Relaxed surfaces of Y3Ni2Si2 (Pbcm)

Miller indices refer to the conventional cell with roughly a = 5.5 Å, b = 7.8 Å, c = 13.0 Å. A slab's termination, or an adsorbate's site, needn't be the most stable one. Unless it was free, the lattice is the bulk crystal's, which may come from another functional.

A (100) slab (16 Ni, 16 Si and 24 Y atoms, net moment 2.6 μB), relaxed in r2SCAN:
56
Lattice="7.711 0 0 0 12.4414 0 0 0 24.8865" pbc="T T F"
Y 3.094 1.232 7.824
Si 0.887 3.11 7.845
Y 3.094 4.989 7.824
Y 0.762 7.453 7.824
Si 2.969 9.331 7.845
Y 0.762 11.209 7.824
Y 5.893 3.11 8.826
Y 5.674 9.331 8.826
Ni 0.278 1.132 9.007
Ni 0.278 5.089 9.007
Ni 3.578 7.352 9.007
Ni 3.578 11.31 9.007
Si 5.783 0 9.152
Si 5.783 6.221 9.152
Ni 4.102 1.107 10.336
Ni 4.102 5.113 10.336
Ni 7.464 7.328 10.336
Ni 7.464 11.334 10.336
Si 1.928 0 10.433
Si 1.928 6.221 10.433
Y 1.908 3.11 10.483
Y 1.948 9.331 10.483
Si 4.645 3.11 11.47
Si 6.922 9.331 11.47
Y 6.901 1.29 11.723
Y 6.901 4.931 11.723
Y 4.665 7.511 11.723
Y 4.665 11.151 11.723
Y 3.046 1.29 13.163
Y 3.046 4.931 13.163
Y 0.81 7.511 13.163
Y 0.81 11.151 13.163
Si 0.789 3.11 13.417
Si 3.067 9.331 13.417
Y 5.763 3.11 14.404
Y 5.803 9.331 14.404
Si 5.783 0 14.454
Si 5.783 6.221 14.454
Ni 0.247 1.107 14.55
Ni 0.247 5.113 14.55
Ni 3.609 7.328 14.55
Ni 3.609 11.334 14.55
Si 1.928 0 15.735
Si 1.928 6.221 15.735
Ni 4.134 1.132 15.88
Ni 4.134 5.089 15.88
Ni 7.433 7.352 15.88
Ni 7.433 11.31 15.88
Y 2.037 3.11 16.061
Y 1.818 9.331 16.061
Si 4.742 3.11 17.041
Si 6.824 9.331 17.041
Y 6.949 1.232 17.062
Y 6.949 4.989 17.062
Y 4.617 7.453 17.062
Y 4.617 11.209 17.062

A (001) slab (8 Ni, 8 Si and 12 Y atoms, net moment 0.6 μB), relaxed in r2SCAN with the first 10 atoms held:
28
Lattice="5.528 0 0 0 7.711 0 0 0 25.9093" pbc="T T F"
Si 0.893 0.746 12.039
Y 3.516 1.911 12.039
Si 4.635 4.602 12.039
Y 2.012 5.767 12.039
Y 0.735 3.021 13.871
Y 4.793 6.876 13.871
Ni 2.111 0.259 14.059
Ni 3.417 4.114 14.059
Si 3.516 1.928 15.149
Si 2.012 5.783 15.149
Y 1.019 0.764 7.489
Y 4.509 4.619 7.489
Ni 1.91 3.778 8.06
Ni 3.618 7.634 8.06
Si 3.33 2.048 8.913
Si 2.198 5.903 8.913
Ni 2.013 0.286 9.996
Ni 3.515 4.141 9.996
Y 0.655 2.971 10.137
Y 4.873 6.826 10.137
Ni 2.191 3.618 16.231
Ni 3.337 7.474 16.231
Y 0.736 0.784 16.416
Y 4.792 4.64 16.416
Y 3.664 1.928 18.243
Si 0.983 3.032 18.151
Y 1.864 5.784 18.243
Si 4.545 6.887 18.151

A (111) slab (24 Ni, 24 Si and 36 Y atoms, net moment 6.4 μB), relaxed in r2SCAN:
84
Lattice="9.4878 0 0 3.2208 13.2277 0 0 0 27.3173" pbc="T T F"
Y 10.356 4.574 7.809
Y 9.212 13.126 7.956
Y 6.349 8.616 8.097
Y 3.036 1.919 8.175
Si 3.416 9.96 8.212
Ni 4.019 4.266 8.421
Si 8.216 6.336 8.515
Y 10.51 8.212 8.631
Ni 10.911 10.995 8.563
Y 3.527 12.923 8.759
Si 5.779 2.832 9.082
Ni 7.973 3.94 9.175
Si 2.913 6.123 9.229
Si 6.418 12.523 9.259
Ni 4.049 8.142 9.429
Ni 5.255 10.521 9.511
Ni 7.666 1.529 9.655
Y 5.834 5.756 9.942
Si 9.816 2.581 9.982
Y 8.409 10.512 10.116
Si 10.56 12.503 10.302
Ni 7.954 7.834 10.432
Ni 2.083 1.015 10.703
Y 3.213 3.63 10.936
Y 9.754 5.598 10.914
Si 5.782 8.745 11.069
Y 2.721 10.194 11.054
Y 5.001 0.772 11.173
Y 7.287 3.25 11.877
Y 3.301 7.05 12.087
Si 9.781 8.478 12.051
Y 5.767 11.715 12.063
Y 9.136 0.449 12.203
Ni 0.85 2.908 12.292
Ni 7.607 9.44 12.57
Si 5.062 4.858 12.872
Si 2.571 1.404 13.116
Y 7.302 6.735 13.1
Y 9.79 11.454 13.113
Ni 4.749 2.51 13.391
Si 9.229 4.595 13.571
Ni 10.326 6.738 13.626
Ni 11.521 9.036 13.691
Si 3.13 11.179 13.746
Ni 4.389 0.036 13.927
Si 6.568 1.142 14.201
Y 2.57 4.32 14.204
Y 5.057 9.039 14.217
Si 7.297 10.915 14.446
Ni 4.752 6.334 14.747
Ni 11.51 12.866 15.025
Y 9.49 2.097 15.114
Y 9.058 8.724 15.23
Y 6.592 4.059 15.255
Si 2.579 7.296 15.266
Y 5.073 12.523 15.44
Y 4.137 1.774 16.144
Si 6.578 7.029 16.248
Y 9.638 5.58 16.263
Y 2.605 10.176 16.403
Y 9.146 12.143 16.381
Ni 7.056 1.531 16.614
Ni 4.405 7.94 16.886
Si 1.799 3.27 17.015
Y 3.951 5.262 17.202
Si 12.031 13.192 17.335
Y 6.525 10.018 17.376
Ni 1.472 1.017 17.663
Ni 7.105 5.252 17.806
Ni 8.31 7.632 17.888
Si 5.941 3.25 18.058
Si 9.446 9.651 18.088
Ni 4.387 11.834 18.142
Si 6.58 12.941 18.236
Y 8.833 2.851 18.558
Y 1.85 7.561 18.686
Ni 1.448 4.779 18.754
Si 4.143 9.438 18.803
Ni 8.34 11.507 18.896
Y 6.103 0.628 19.142
Si 8.943 5.813 19.105
Y 6.011 7.158 19.22
Y 3.148 2.648 19.362
Y 11.491 11.2 19.508

A (102) slab (24 Ni, 24 Si and 36 Y atoms, net moment 8.4 μB), relaxed in r2SCAN:
84
Lattice="7.711 0 0 0 16.644 0 0 0 27.0967" pbc="T T F"
Y 4.812 2.071 7.743
Y 6.754 10.393 7.743
Y 1.88 4.834 7.936
Y 1.976 13.156 7.936
Ni 3.647 6.988 8.543
Ni 0.208 15.31 8.543
Y 0.933 1.253 8.601
Y 2.922 9.575 8.601
Si 7.015 3.764 8.672
Si 4.551 12.086 8.672
Si 5.728 7.872 9.046
Si 5.838 16.194 9.046
Ni 7.465 6.152 9.226
Ni 4.101 14.474 9.226
Ni 3.648 0.309 9.556
Ni 0.208 8.631 9.556
Y 4.762 5.101 9.907
Y 6.804 13.423 9.907
Si 3.149 2.672 9.969
Si 1.884 6.951 10.016
Si 0.707 10.994 9.969
Si 1.971 15.273 10.016
Ni 4.058 7.853 10.795
Ni 7.509 16.175 10.795
Y 5.853 1.952 10.932
Y 5.714 10.274 10.932
Y 0.882 4.124 11.136
Y 2.973 12.446 11.136
Y 6.812 7.021 11.771
Y 4.754 15.343 11.771
Y 1.981 0.95 11.996
Y 1.875 9.272 11.996
Ni 3.611 3.375 12.265
Ni 0.245 11.697 12.265
Y 3.061 6.059 12.86
Y 0.795 14.381 12.86
Si 6.977 0.253 12.966
Si 5.771 4.251 13.032
Si 4.59 8.575 12.966
Si 5.795 12.573 13.032
Ni 7.479 2.552 13.358
Ni 4.088 10.874 13.358
Ni 0.232 5.031 13.739
Ni 3.623 13.353 13.739
Si 1.94 3.333 14.064
Si 0.734 7.331 14.131
Si 1.916 11.655 14.064
Si 3.121 15.653 14.131
Y 4.651 1.525 14.236
Y 6.916 9.847 14.236
Ni 4.1 4.209 14.832
Ni 7.466 12.531 14.832
Y 5.73 6.634 15.101
Y 5.836 14.956 15.101
Y 0.899 0.562 15.326
Y 2.957 8.884 15.326
Y 6.829 3.46 15.96
Y 4.738 11.782 15.96
Y 1.858 5.631 16.164
Y 1.997 13.953 16.164
Ni 0.202 8.053 16.301
Ni 3.653 16.375 16.301
Si 5.827 0.633 17.081
Si 4.562 4.911 17.128
Si 5.74 8.955 17.081
Si 7.004 13.233 17.128
Y 2.949 2.483 17.19
Y 0.907 10.805 17.19
Ni 4.063 7.275 17.54
Ni 7.503 15.597 17.54
Ni 0.246 1.432 17.871
Ni 3.61 9.754 17.871
Si 1.873 8.033 18.05
Si 1.983 16.355 18.05
Si 0.696 3.819 18.425
Si 3.16 12.141 18.425
Y 6.778 6.331 18.496
Y 4.789 14.653 18.496
Ni 4.064 0.596 18.554
Ni 7.503 8.918 18.554
Y 5.831 2.75 19.161
Y 5.735 11.072 19.161
Y 2.899 5.512 19.354
Y 0.957 13.834 19.354
